Relaxed point defects in CaAl4 (I4/mmm)

Each is one defect in a periodic cell, named by the atoms that it adds and removes. Nearby atoms may have rearranged, and its site needn't be the most stable one. Unless it was free, the lattice is the bulk crystal's, which may come from another functional.

One interstitial H atom (Al8Ca2H), relaxed in r2SCAN with the lattice free:
11
Lattice="4.1977 4.3614 -0.1327 4.2348 -4.3962 0.1853 6.3168 -6.3899 -5.4743" pbc="T T T"
H 9.709 -8.627 -5.359
Al 12.494 -4.163 -4.277
Al 8.331 -4.173 -4.233
Al 8.28 -1.921 -2.895
Al 6.17 -0.086 -2.753
Al 8.336 -6.371 -2.657
Al 6.202 -4.481 -2.601
Al 6.133 2.128 -1.355
Al 6.236 -2.277 -1.193
Ca 4.102 -0.051 0.016
Ca 8.324 -0.03 0.047
